Relaxed surfaces of Cu2ZnSnTeSe3 (Cm)

Miller indices refer to the conventional cell with roughly a = 8.2 Å, b = 8.2 Å, c = 7.1 Å, beta = 124.9°. A slab's termination, or an adsorbate's site, needn't be the most stable one. Unless it was free, the lattice is the bulk crystal's, which may come from another functional.

A (001) slab (6 Cu, 9 Se, 3 Sn, 3 Te and 3 Zn atoms), relaxed in r2SCAN with the first 14 atoms held:
24
Lattice="5.8003 0 0 -0.0422 5.8002 0 0 0 31.7069" pbc="T T F"
Se 2.954 2.825 11.511
Te 5.747 0.053 11.58
Cu 1.52 1.526 12.949
Cu 4.243 4.269 12.949
Se 0.021 2.945 14.22
Se 2.813 5.758 14.22
Zn 1.364 4.404 15.722
Sn 4.396 1.394 15.757
Se 0.02 5.738 17.32
Te 2.813 2.965 17.389
Cu 1.351 1.382 18.758
Cu 4.386 4.439 18.758
Se 2.93 0.058 20.029
Se 5.722 2.87 20.029
Cu 4.367 4.338 8.283
Se 2.836 0.127 8.378
Se 0.111 2.719 8.384
Zn 4.31 1.492 9.878
Sn 1.491 4.292 9.937
Zn 4.304 1.488 21.564
Sn 1.44 4.329 21.569
Se 2.715 2.653 23.076
Te 0.092 0.214 23.315
Cu 4.23 4.26 23.346

A (001) slab (6 Cu, 9 Se, 3 Sn, 3 Te and 3 Zn atoms), relaxed in r2SCAN with the first 10 atoms held:
24
Lattice="5.8003 0 0 -0.0422 5.8002 0 0 0 30.1443" pbc="T T F"
Sn 4.396 1.394 11.386
Se 0.02 5.738 12.949
Te 2.813 2.965 13.018
Cu 1.351 1.382 14.387
Cu 4.386 4.439 14.387
Se 2.93 0.058 15.658
Se 5.722 2.87 15.658
Zn 4.273 1.516 17.16
Sn 1.462 4.307 17.195
Se 2.929 2.85 18.758
Te 5.272 0.524 7.197
Se 3.43 2.353 7.315
Cu 1.512 1.48 8.519
Cu 4.289 4.277 8.519
Se 0.095 2.979 9.879
Se 2.779 5.684 9.879
Zn 1.367 4.402 11.385
Te 5.722 0.078 18.829
Cu 1.545 1.509 20.213
Cu 4.261 4.245 20.213
Se 2.96 0.002 21.49
Se 5.777 2.841 21.49
Zn 0.72 5.043 22.171
Sn 4.773 1.02 23.192

A (100) slab (8 Cu, 12 Se, 4 Sn, 4 Te and 4 Zn atoms), relaxed in r2SCAN with the first 16 atoms held:
32
Lattice="7.1093 0 0 0 8.173 0 0 0 25.315" pbc="T T F"
Zn 5.804 0 10.522
Cu 2.397 2.154 10.503
Cu 2.397 6.019 10.503
Sn 5.923 4.086 10.629
Te 1.234 0 11.229
Se 4.62 1.981 11.448
Se 1.282 4.086 11.417
Se 4.62 6.192 11.448
Cu 4.771 1.933 13.867
Zn 1.068 4.086 13.885
Cu 4.771 6.24 13.867
Sn 1.187 0 13.992
Te 3.607 4.086 14.592
Se 3.655 0 14.78
Se 6.993 2.105 14.812
Se 6.993 6.068 14.812
Sn 3.569 0 6.66
Cu 0.025 1.908 7.815
Zn 3.338 4.086 7.795
Te 5.929 4.086 7.768
Cu 0.025 6.265 7.815
Se 5.854 0 8.068
Se 2.322 1.979 8.068
Se 2.322 6.194 8.068
Zn 3.537 0 17.338
Cu 0.022 2.146 17.287
Cu 0.022 6.027 17.287
Sn 3.579 4.086 17.394
Te 6.02 0 18.155
Se 2.292 1.995 18.163
Se 6.041 4.086 18.171
Se 2.292 6.178 18.163

A (20-1) slab (6 Cu, 9 Se, 3 Sn, 3 Te and 3 Zn atoms), relaxed in r2SCAN with the first 8 atoms held:
24
Lattice="7.1024 0 0 -2.3999 6.6846 0 0 0 24.7383" pbc="T T F"
Te 5.985 0.786 11.256
Cu 1.241 1.76 11.339
Cu 3.465 4.922 11.339
Se 1.177 4.169 11.437
Zn -0.135 5.091 13.326
Se 2.177 0.891 13.396
Se 4.599 4.335 13.396
Sn 4.645 1.729 13.482
Se 5.772 0.936 7.028
Te 1.264 4.107 7.058
Cu 0.702 1.701 7.82
Cu 3.339 5.45 7.82
Zn 4.721 1.675 9.03
Se 2.33 0.952 9.339
Se 4.594 4.17 9.339
Sn -0.034 5.02 9.288
Te 1.168 4.175 15.401
Cu 1.116 1.618 15.478
Cu 3.556 5.087 15.478
Se 5.896 0.849 15.591
Zn 4.225 2.024 17.016
Se 2.14 0.989 17.541
Se 4.495 4.337 17.541
Sn -0.036 5.021 17.881

A (10-1) slab (8 Cu, 12 Se, 4 Sn, 4 Te and 4 Zn atoms), relaxed in r2SCAN with the first 16 atoms held:
32
Lattice="7.1299 0 0 0 8.173 0 0 0 25.2988" pbc="T T F"
Se 6.975 2.105 10.494
Se 6.975 6.068 10.494
Te 3.673 0 10.58
Se 3.512 4.086 10.688
Zn 1.112 4.086 11.304
Cu 4.743 2.154 11.437
Cu 4.743 6.019 11.437
Sn 1.05 0 11.451
Se 4.588 1.981 13.847
Se 4.588 6.192 13.847
Te 1.286 4.086 13.934
Se 1.125 0 14.041
Zn 5.855 0 14.658
Cu 2.356 1.933 14.791
Sn 5.793 4.086 14.805
Cu 2.356 6.24 14.791
Te 6.075 4.086 7.112
Se 2.247 1.993 7.184
Se 2.247 6.18 7.184
Se 5.918 0 7.258
Zn 3.574 0 7.865
Cu 7.096 1.887 8.033
Sn 3.471 4.086 8.045
Cu 7.096 6.286 8.033
Se 2.291 2.012 17.225
Se 2.291 6.161 17.225
Te 5.858 0 17.331
Cu 7.121 2.129 17.5
Zn 3.409 4.086 17.479
Se 5.845 4.086 17.459
Cu 7.121 6.044 17.5
Sn 3.344 0 18.741
